Relaxed structures: amorphous Sr0.6Y0.4O1.2 on 4H-SiC

The learned potential PET-MAD made the insulator by melting and quenching. DFT then relaxed each cell, the stacks only partly.

A periodic stack with two interfaces, and hydrogen caps where the channel is cut (C120H24O60Si120Sr24Y16), relaxed in r2SCAN:
364
Lattice="9.2284 5.328 0 -9.2284 5.328 0 0 0 48.2999" pbc="T T T"
Si 0.022 0.03 0.004
Si -1.53 2.672 0.519
C 4.642 4.428 0.485
C 3.027 1.757 0.554
C 1.525 4.488 0.584
C -3.097 7.055 0.557
C -0.038 7.112 0.644
C 3.055 7.125 0.558
C -1.511 9.776 0.636
C 1.52 9.758 0.627
C 0.014 1.788 0.677
C -4.626 4.409 0.652
C -1.552 4.446 0.695
C 6.153 7.098 0.679
Si 4.622 4.429 2.446
Si 3.072 1.775 2.47
Si -4.622 4.437 2.51
Si 1.544 4.455 2.485
Si -3.087 7.093 2.471
Si 0 7.108 2.51
Si 3.064 7.114 2.474
Si -1.532 9.761 2.508
Si 1.534 9.758 2.501
Si 0.015 1.77 2.58
Si -1.541 4.454 2.583
Si 6.142 7.098 2.579
C -1.538 0.888 3.142
C 1.538 0.888 3.142
C -6.152 3.552 3.142
C -3.076 3.552 3.142
C 0 3.552 3.142
C 3.076 3.552 3.142
C 6.152 3.552 3.142
C -4.614 6.216 3.142
C -1.538 6.216 3.142
C 1.538 6.216 3.142
C 4.614 6.216 3.142
C 0 8.88 3.142
Si -1.538 0.888 5.036
Si 1.538 0.888 5.036
Si -6.152 3.552 5.036
Si -3.076 3.552 5.036
Si 0 3.552 5.036
Si 3.076 3.552 5.036
Si 6.152 3.552 5.036
Si -4.614 6.216 5.036
Si -1.538 6.216 5.036
Si 1.538 6.216 5.036
Si 4.614 6.216 5.036
Si 0 8.88 5.036
C -3.076 1.776 5.666
C 0 1.776 5.666
C 3.076 1.776 5.666
C -7.69 4.44 5.666
C -4.614 4.44 5.666
C -1.538 4.44 5.666
C 1.538 4.44 5.666
C 4.614 4.44 5.666
C 7.69 4.44 5.666
C -3.076 7.104 5.666
C 0 7.104 5.666
C 3.076 7.104 5.666
Si -3.076 1.776 7.554
Si 0 1.776 7.554
Si 3.076 1.776 7.554
Si -7.69 4.44 7.554
Si -4.614 4.44 7.554
Si -1.538 4.44 7.554
Si 1.538 4.44 7.554
Si 4.614 4.44 7.554
Si 7.69 4.44 7.554
Si -3.076 7.104 7.554
Si 0 7.104 7.554
Si 3.076 7.104 7.554
C 0 0 8.178
C -4.614 2.664 8.178
C -1.538 2.664 8.178
C 1.538 2.664 8.178
C 4.614 2.664 8.178
C -6.152 5.328 8.178
C -3.076 5.328 8.178
C 0 5.328 8.178
C 3.076 5.328 8.178
C 6.152 5.328 8.178
C -1.538 7.992 8.178
C 1.538 7.992 8.178
Si 0 0 10.071
Si -4.614 2.664 10.071
Si -1.538 2.664 10.071
Si 1.538 2.664 10.071
Si 4.614 2.664 10.071
Si -6.152 5.328 10.071
Si -3.076 5.328 10.071
Si 0 5.328 10.071
Si 3.076 5.328 10.071
Si 6.152 5.328 10.071
Si -1.538 7.992 10.071
Si 1.538 7.992 10.071
C -3.076 1.776 10.702
C 0 1.776 10.702
C 3.076 1.776 10.702
C -7.69 4.44 10.702
C -4.614 4.44 10.702
C -1.538 4.44 10.702
C 1.538 4.44 10.702
C 4.614 4.44 10.702
C 7.69 4.44 10.702
C -3.076 7.104 10.702
C 0 7.104 10.702
C 3.076 7.104 10.702
H -3.076 1.776 11.772
H 0 1.776 11.772
H 3.076 1.776 11.772
H -7.69 4.44 11.772
H -4.614 4.44 11.772
H -1.538 4.44 11.772
H 1.538 4.44 11.772
H 4.614 4.44 11.772
H 7.69 4.44 11.772
H -3.076 7.104 11.772
H 0 7.104 11.772
H 3.076 7.104 11.772
H -3.076 1.776 15.632
H 0 1.776 15.632
H 3.076 1.776 15.632
H -7.69 4.44 15.632
H -4.614 4.44 15.632
H -1.538 4.44 15.632
H 1.538 4.44 15.632
H 4.614 4.44 15.632
H 7.69 4.44 15.632
H -3.076 7.104 15.632
H 0 7.104 15.632
H 3.076 7.104 15.632
C -3.076 1.776 16.702
C 0 1.776 16.702
C 3.076 1.776 16.702
C -7.69 4.44 16.702
C -4.614 4.44 16.702
C -1.538 4.44 16.702
C 1.538 4.44 16.702
C 4.614 4.44 16.702
C 7.69 4.44 16.702
C -3.076 7.104 16.702
C 0 7.104 16.702
C 3.076 7.104 16.702
Si 0 0 17.333
Si -4.614 2.664 17.333
Si -1.538 2.664 17.333
Si 1.538 2.664 17.333
Si 4.614 2.664 17.333
Si -6.152 5.328 17.333
Si -3.076 5.328 17.333
Si 0 5.328 17.333
Si 3.076 5.328 17.333
Si 6.152 5.328 17.333
Si -1.538 7.992 17.333
Si 1.538 7.992 17.333
C 0 0 19.227
C -4.614 2.664 19.227
C -1.538 2.664 19.227
C 1.538 2.664 19.227
C 4.614 2.664 19.227
C -6.152 5.328 19.227
C -3.076 5.328 19.227
C 0 5.328 19.227
C 3.076 5.328 19.227
C 6.152 5.328 19.227
C -1.538 7.992 19.227
C 1.538 7.992 19.227
Si -3.076 1.776 19.85
Si 0 1.776 19.85
Si 3.076 1.776 19.85
Si -7.69 4.44 19.85
Si -4.614 4.44 19.85
Si -1.538 4.44 19.85
Si 1.538 4.44 19.85
Si 4.614 4.44 19.85
Si 7.69 4.44 19.85
Si -3.076 7.104 19.85
Si 0 7.104 19.85
Si 3.076 7.104 19.85
C -3.076 1.776 21.738
C 0 1.776 21.738
C 3.076 1.776 21.738
C -7.69 4.44 21.738
C -4.614 4.44 21.738
C -1.538 4.44 21.738
C 1.538 4.44 21.738
C 4.614 4.44 21.738
C 7.69 4.44 21.738
C -3.076 7.104 21.738
C 0 7.104 21.738
C 3.076 7.104 21.738
Si -1.538 0.888 22.369
Si 1.538 0.888 22.369
Si -6.152 3.552 22.369
Si -3.076 3.552 22.369
Si 0 3.552 22.369
Si 3.076 3.552 22.369
Si 6.152 3.552 22.369
Si -4.614 6.216 22.369
Si -1.538 6.216 22.369
Si 1.538 6.216 22.369
Si 4.614 6.216 22.369
Si 0 8.88 22.369
C -1.538 0.888 24.262
C 1.538 0.888 24.262
C -6.152 3.552 24.262
C -3.076 3.552 24.262
C 0 3.552 24.262
C 3.076 3.552 24.262
C 6.152 3.552 24.262
C -4.614 6.216 24.262
C -1.538 6.216 24.262
C 1.538 6.216 24.262
C 4.614 6.216 24.262
C 0 8.88 24.262
Si -0.001 1.778 24.888
Si -7.684 4.437 24.907
Si -4.609 4.447 24.881
Si -1.539 4.431 24.896
Si 1.537 4.436 24.887
Si 4.613 4.443 24.885
Si 7.686 4.44 24.907
Si -6.148 7.103 24.874
Si -3.068 7.11 24.897
Si 0.001 7.093 24.942
Si 3.075 7.107 24.895
Si 6.153 7.099 24.883
C -4.591 4.465 26.747
C -6.133 7.103 26.739
C 0.005 1.779 26.779
C -7.67 4.441 26.821
C -1.545 4.407 26.777
C 1.544 4.42 26.761
C 4.604 4.447 26.761
C 7.687 4.449 26.813
C -3.047 7.128 26.792
C 3.083 7.115 26.789
C 6.148 7.088 26.752
C 0.012 7.068 26.913
Si 0.007 0.013 27.383
Si -1.564 2.627 27.402
Si 1.569 2.644 27.36
Si -4.586 2.694 27.353
Si 4.619 2.672 27.357
Si -3.052 5.344 27.385
Si 3.063 5.329 27.375
Si 6.109 5.337 27.431
Si -6.094 5.357 27.409
Si -0.002 5.204 27.481
Si -1.525 8.017 27.479
Si 1.573 7.992 27.464
O 0.014 0.055 29.044
O 1.638 2.59 29.009
O 4.588 2.7 28.987
O -4.514 2.791 28.957
O 2.99 5.33 29.014
O -6.022 5.428 29.039
O -2.973 5.423 29.013
O -1.609 2.516 29.052
O -0.015 4.905 29.092
O 6.038 5.333 29.072
O 1.646 8.048 29.155
O -1.497 8.138 29.168
Y 3.142 3.596 30.296
Y -7.424 4.629 30.306
Sr -3.079 3.726 30.412
Y 7.588 4.815 30.375
Sr 0.154 6.696 30.437
Y 0.042 2.516 30.464
Sr 3.615 6.97 30.517
Sr -3.213 7.15 30.514
O 0.256 0.536 31.564
O 1.721 2.866 31.783
O 4.543 2.954 31.899
O -6.127 3.728 31.851
O -1.029 3.826 32.219
O 2.324 5.695 32.189
O -0.521 8.473 32.163
O 6.656 5.72 32.29
Sr -6.178 6.622 33.108
Y 1.054 4.285 33.264
Sr 4.591 4.777 33.398
Y 8.686 5.046 33.36
Sr 1.675 7.816 33.495
Sr -2.604 2.479 33.649
O 2.737 3.38 34.62
O -7.852 4.791 34.574
O -4.493 6.136 34.747
O 0.568 5.849 34.766
O -1.329 1.062 34.982
Sr -1.996 5.886 35.068
O 4.491 6.829 35.093
Sr -5.247 4.074 35.763
O -2.767 3.655 36.024
Sr 2.517 5.26 36.212
Sr 0.767 1.085 36.329
Y -4.925 7.513 36.427
Y 6.252 6.743 36.65
O -2.79 7.099 36.944
O 5.063 4.534 37.292
O 2.325 2.682 37.6
O -5.27 5.658 37.602
O -1.087 0.633 37.847
Sr -3.038 4.948 38.243
O 2.12 5.89 38.547
O 5.213 7.399 38.514
Sr -1.925 8.666 38.454
Y 4.316 5.428 39.064
Sr 1.034 3.758 39.278
O -1.187 6.407 39.556
Sr -5.833 6.811 39.693
Y -0.832 0.745 39.91
Y 0.936 7.013 39.989
O 0.08 9.223 40.104
O 3.428 3.88 40.417
O 6.356 5.329 40.446
O -1.347 3.098 40.594
O -3.861 5.059 40.709
O 1.103 1.449 40.816
Sr -3.987 2.651 40.863
Y -1.709 5.202 41.328
O 0.683 5.18 41.315
O 2.771 7.315 41.275
Sr -7.485 4.434 41.781
Y 2.799 4.988 42.121
Y -0.011 2.823 42.499
Y 6.622 5.01 42.637
O 4.639 5.51 43.243
O -1.294 1.248 43.333
O 1.918 3.389 43.435
O -1.319 4.456 43.42
O -2.001 8.744 43.908
O 1.482 9.771 44.056
Sr -2.182 6.365 45.204
Sr 1.246 4.795 45.322
Sr -6.933 6.63 45.269
Sr 3.119 8.391 45.317
Y -0.304 9.334 45.354
Sr 4.97 4.389 45.455
Sr -2.16 2.511 45.709
O -4.73 7.721 46.534
O 3.086 5.422 46.565
O 1.239 8.043 46.6
O 0.108 0.263 46.685
O 1.256 2.839 46.651
O -3.049 4.882 46.669
O -6.112 5.026 46.667
O -0.384 5.408 46.707
O 6.521 5.59 46.656
O 4.869 7.828 46.679
O -1.591 8.119 46.672
Si -3.116 5.232 48.245
Si 3.082 5.362 48.202
Si -4.648 7.901 48.163
Si 1.454 7.999 48.242
Si -4.597 2.656 48.272
Si 1.496 2.726 48.261
Si -6.154 5.254 48.266
Si -0.068 5.367 48.294
Si 6.247 5.354 48.25
Si -1.565 7.999 48.294

A periodic stack with two interfaces, and hydrogen caps where the channel is cut (C120H24O60Si120Sr24Y16), relaxed in r2SCAN:
364
Lattice="9.2284 5.328 0 -9.2284 5.328 0 0 0 48.5256" pbc="T T T"
Si -1.526 2.596 0.016
Si 1.527 2.731 0.041
Si -3.072 5.343 0.019
Si -4.621 7.964 0.038
C 3.057 1.779 0.619
C -1.538 4.414 0.6
C 4.568 4.446 0.598
C -7.677 4.455 0.597
C -4.616 4.469 0.626
C 1.524 4.501 0.628
C 7.696 4.5 0.588
C -3.067 7.127 0.64
C -0.031 7.124 0.579
C 6.14 7.096 0.64
C 3.078 7.156 0.604
C 0.027 1.789 0.657
Si 0.005 1.774 2.521
Si -7.685 4.444 2.497
Si -4.618 4.445 2.507
Si -1.535 4.433 2.499
Si 4.603 4.441 2.504
Si 1.535 4.453 2.515
Si 7.694 4.454 2.493
Si -6.157 7.098 2.509
Si -3.072 7.107 2.515
Si -0.008 7.106 2.491
Si 3.078 7.113 2.504
Si 6.151 7.101 2.515
C -1.538 0.888 3.142
C 1.538 0.888 3.142
C -6.152 3.552 3.142
C -3.076 3.552 3.142
C 0 3.552 3.142
C 3.076 3.552 3.142
C 6.152 3.552 3.142
C -4.614 6.216 3.142
C -1.538 6.216 3.142
C 1.538 6.216 3.142
C 4.614 6.216 3.142
C 0 8.88 3.142
Si -1.538 0.888 5.036
Si 1.538 0.888 5.036
Si -6.152 3.552 5.036
Si -3.076 3.552 5.036
Si 0 3.552 5.036
Si 3.076 3.552 5.036
Si 6.152 3.552 5.036
Si -4.614 6.216 5.036
Si -1.538 6.216 5.036
Si 1.538 6.216 5.036
Si 4.614 6.216 5.036
Si 0 8.88 5.036
C -3.076 1.776 5.666
C 0 1.776 5.666
C 3.076 1.776 5.666
C -7.69 4.44 5.666
C -4.614 4.44 5.666
C -1.538 4.44 5.666
C 1.538 4.44 5.666
C 4.614 4.44 5.666
C 7.69 4.44 5.666
C -3.076 7.104 5.666
C 0 7.104 5.666
C 3.076 7.104 5.666
Si -3.076 1.776 7.554
Si 0 1.776 7.554
Si 3.076 1.776 7.554
Si -7.69 4.44 7.554
Si -4.614 4.44 7.554
Si -1.538 4.44 7.554
Si 1.538 4.44 7.554
Si 4.614 4.44 7.554
Si 7.69 4.44 7.554
Si -3.076 7.104 7.554
Si 0 7.104 7.554
Si 3.076 7.104 7.554
C 0 0 8.178
C -4.614 2.664 8.178
C -1.538 2.664 8.178
C 1.538 2.664 8.178
C 4.614 2.664 8.178
C -6.152 5.328 8.178
C -3.076 5.328 8.178
C 0 5.328 8.178
C 3.076 5.328 8.178
C 6.152 5.328 8.178
C -1.538 7.992 8.178
C 1.538 7.992 8.178
Si 0 0 10.071
Si -4.614 2.664 10.071
Si -1.538 2.664 10.071
Si 1.538 2.664 10.071
Si 4.614 2.664 10.071
Si -6.152 5.328 10.071
Si -3.076 5.328 10.071
Si 0 5.328 10.071
Si 3.076 5.328 10.071
Si 6.152 5.328 10.071
Si -1.538 7.992 10.071
Si 1.538 7.992 10.071
C -3.076 1.776 10.702
C 0 1.776 10.702
C 3.076 1.776 10.702
C -7.69 4.44 10.702
C -4.614 4.44 10.702
C -1.538 4.44 10.702
C 1.538 4.44 10.702
C 4.614 4.44 10.702
C 7.69 4.44 10.702
C -3.076 7.104 10.702
C 0 7.104 10.702
C 3.076 7.104 10.702
H -3.076 1.776 11.772
H 0 1.776 11.772
H 3.076 1.776 11.772
H -7.69 4.44 11.772
H -4.614 4.44 11.772
H -1.538 4.44 11.772
H 1.538 4.44 11.772
H 4.614 4.44 11.772
H 7.69 4.44 11.772
H -3.076 7.104 11.772
H 0 7.104 11.772
H 3.076 7.104 11.772
H -3.076 1.776 15.632
H 0 1.776 15.632
H 3.076 1.776 15.632
H -7.69 4.44 15.632
H -4.614 4.44 15.632
H -1.538 4.44 15.632
H 1.538 4.44 15.632
H 4.614 4.44 15.632
H 7.69 4.44 15.632
H -3.076 7.104 15.632
H 0 7.104 15.632
H 3.076 7.104 15.632
C -3.076 1.776 16.702
C 0 1.776 16.702
C 3.076 1.776 16.702
C -7.69 4.44 16.702
C -4.614 4.44 16.702
C -1.538 4.44 16.702
C 1.538 4.44 16.702
C 4.614 4.44 16.702
C 7.69 4.44 16.702
C -3.076 7.104 16.702
C 0 7.104 16.702
C 3.076 7.104 16.702
Si 0 0 17.333
Si -4.614 2.664 17.333
Si -1.538 2.664 17.333
Si 1.538 2.664 17.333
Si 4.614 2.664 17.333
Si -6.152 5.328 17.333
Si -3.076 5.328 17.333
Si 0 5.328 17.333
Si 3.076 5.328 17.333
Si 6.152 5.328 17.333
Si -1.538 7.992 17.333
Si 1.538 7.992 17.333
C 0 0 19.227
C -4.614 2.664 19.227
C -1.538 2.664 19.227
C 1.538 2.664 19.227
C 4.614 2.664 19.227
C -6.152 5.328 19.227
C -3.076 5.328 19.227
C 0 5.328 19.227
C 3.076 5.328 19.227
C 6.152 5.328 19.227
C -1.538 7.992 19.227
C 1.538 7.992 19.227
Si -3.076 1.776 19.85
Si 0 1.776 19.85
Si 3.076 1.776 19.85
Si -7.69 4.44 19.85
Si -4.614 4.44 19.85
Si -1.538 4.44 19.85
Si 1.538 4.44 19.85
Si 4.614 4.44 19.85
Si 7.69 4.44 19.85
Si -3.076 7.104 19.85
Si 0 7.104 19.85
Si 3.076 7.104 19.85
C -3.076 1.776 21.738
C 0 1.776 21.738
C 3.076 1.776 21.738
C -7.69 4.44 21.738
C -4.614 4.44 21.738
C -1.538 4.44 21.738
C 1.538 4.44 21.738
C 4.614 4.44 21.738
C 7.69 4.44 21.738
C -3.076 7.104 21.738
C 0 7.104 21.738
C 3.076 7.104 21.738
Si -1.538 0.888 22.369
Si 1.538 0.888 22.369
Si -6.152 3.552 22.369
Si -3.076 3.552 22.369
Si 0 3.552 22.369
Si 3.076 3.552 22.369
Si 6.152 3.552 22.369
Si -4.614 6.216 22.369
Si -1.538 6.216 22.369
Si 1.538 6.216 22.369
Si 4.614 6.216 22.369
Si 0 8.88 22.369
C -1.538 0.888 24.262
C 1.538 0.888 24.262
C -6.152 3.552 24.262
C -3.076 3.552 24.262
C 0 3.552 24.262
C 3.076 3.552 24.262
C 6.152 3.552 24.262
C -4.614 6.216 24.262
C -1.538 6.216 24.262
C 1.538 6.216 24.262
C 4.614 6.216 24.262
C 0 8.88 24.262
Si -0.006 7.09 24.832
Si 3.086 7.093 24.829
Si 0.004 1.771 24.917
Si -4.611 4.443 24.908
Si -1.532 4.426 24.884
Si 1.543 4.418 24.906
Si 4.615 4.433 24.92
Si 7.681 4.437 24.909
Si -7.686 4.456 24.857
Si -6.147 7.105 24.927
Si -3.079 7.098 24.923
Si 6.146 7.103 24.939
C -1.509 4.396 26.738
C 0.011 7.062 26.747
C 3.072 7.077 26.72
C 0.02 1.735 26.815
C -4.62 4.431 26.782
C 1.553 4.394 26.791
C 4.618 4.426 26.818
C -7.681 4.452 26.812
C -6.144 7.094 26.828
C -3.06 7.06 26.824
C -1.542 9.729 26.793
C 6.122 7.086 26.873
Si 1.545 7.986 26.94
Si -1.52 2.633 27.409
Si -3.034 5.237 27.433
Si 0.012 5.263 27.381
Si 3.068 5.313 27.42
Si -1.518 7.941 27.424
Si 1.551 2.631 27.507
Si -6.105 5.332 27.483
Si 6.158 5.271 27.494
Si -4.593 7.973 27.467
Si 4.533 8.018 27.468
Si -0.038 10.618 27.454
O -1.42 2.592 29.035
O -2.94 4.992 29.01
O 0.057 5.301 29
O 2.994 5.498 29.027
O -1.285 7.828 29.022
O 4.202 8.013 29.049
O 6.249 5.171 29.135
O -6.152 5.379 29.118
O -4.583 8 29.097
O -0.039 10.497 29.091
O 1.525 2.641 29.186
Sr 1.315 7.042 30.008
Sr -3.265 1.92 30.229
Y -0.19 3.679 30.425
Sr 3.272 3.891 30.546
Sr -3.977 6.242 30.471
Y -1.545 9.295 30.527
Y -7.727 5.686 30.57
O 0.565 9.112 31.456
O 1.245 5.155 31.704
O 0.388 1.924 31.793
O -2.33 7.458 31.9
O -1.997 3.705 32.039
O 6.856 5.324 32.219
O -6.278 5.647 32.432
Sr -0.682 5.882 32.966
Y -1.512 1.775 33.098
Sr -4.3 4.274 33.236
Sr 1.998 2.302 33.53
O 3.941 3.656 33.726
Sr -2.894 8.695 33.702
Sr 3.821 5.967 33.847
Sr 1.081 9.43 33.751
O -3.504 2.032 34.142
O -0.095 1.522 34.804
O 2.947 8.184 34.791
O -0.677 7.696 34.928
O -0.095 4.923 35.277
O -3.367 4.77 35.354
Y -4.254 2.814 36.083
Y -1.926 6.114 36.172
Sr 1.486 6.658 36.188
Y -0.494 3.075 36.323
O 4.01 5.998 36.528
O -3.14 7.814 36.792
Sr 6.913 4.867 36.92
Sr 3.738 3.163 37.119
O -2.355 2.098 37.261
O 1.237 2.995 37.585
O -1.395 4.851 38.033
O -4.762 3.215 38.297
O -0.679 9.984 38.533
O 1.852 6.388 38.719
Y 4.026 6.353 38.773
O -5.638 6.565 38.82
Sr 1.004 0.967 38.938
O 5.164 4.456 38.871
Y -2.562 3.186 39.231
Sr -3.273 7.279 39.223
Sr 0.623 4.468 39.417
Sr 0.409 8.2 39.598
Y -5.368 4.716 39.775
O -0.797 2.098 40.252
Sr 6.983 5.055 40.403
O -3.318 4.929 40.461
O -7.352 4.451 40.582
O 5.295 7.055 40.588
O -1.607 8.018 40.804
O 0.398 4.364 41.926
Sr -1.595 5.964 42.11
Y -0.281 2.355 42.376
Y 5.095 7.569 42.803
Sr 1.63 9.426 43
O -2.102 2.485 43.441
Sr 2.055 4.971 43.584
O 0.509 0.836 43.718
O -5.346 3.712 43.747
O 4.281 6.016 44.069
O 1.307 7.266 44.052
O -1.89 6.24 44.319
O 3.114 2.868 44.428
Sr -4.247 6.245 45.251
Sr 7.638 5.869 45.475
Sr -1.788 4.078 45.568
Y 3.189 7.634 45.602
Y 1.766 1.344 45.667
Y -0.302 7.118 45.673
Y 4.299 4.289 45.789
O 0.231 0.138 46.836
O -0.081 5.339 46.82
O -6.123 5.388 46.784
O 2.995 5.569 46.827
O -1.492 2.34 46.935
O -4.49 2.757 46.885
O 1.511 2.89 46.943
O 5.944 5.247 46.873
O -3.063 5.355 46.936
O -4.627 7.886 46.925
O 1.471 7.999 46.858
O -1.617 8.221 46.856
Si 0.049 0.043 48.48
Si -4.57 2.708 48.516
Si -6.137 5.338 48.462
Si -0.027 5.331 48.484
Si 6.109 5.334 48.514
Si 3.033 5.401 48.515
Si 1.515 8.022 48.517
Si -1.577 8.066 48.488
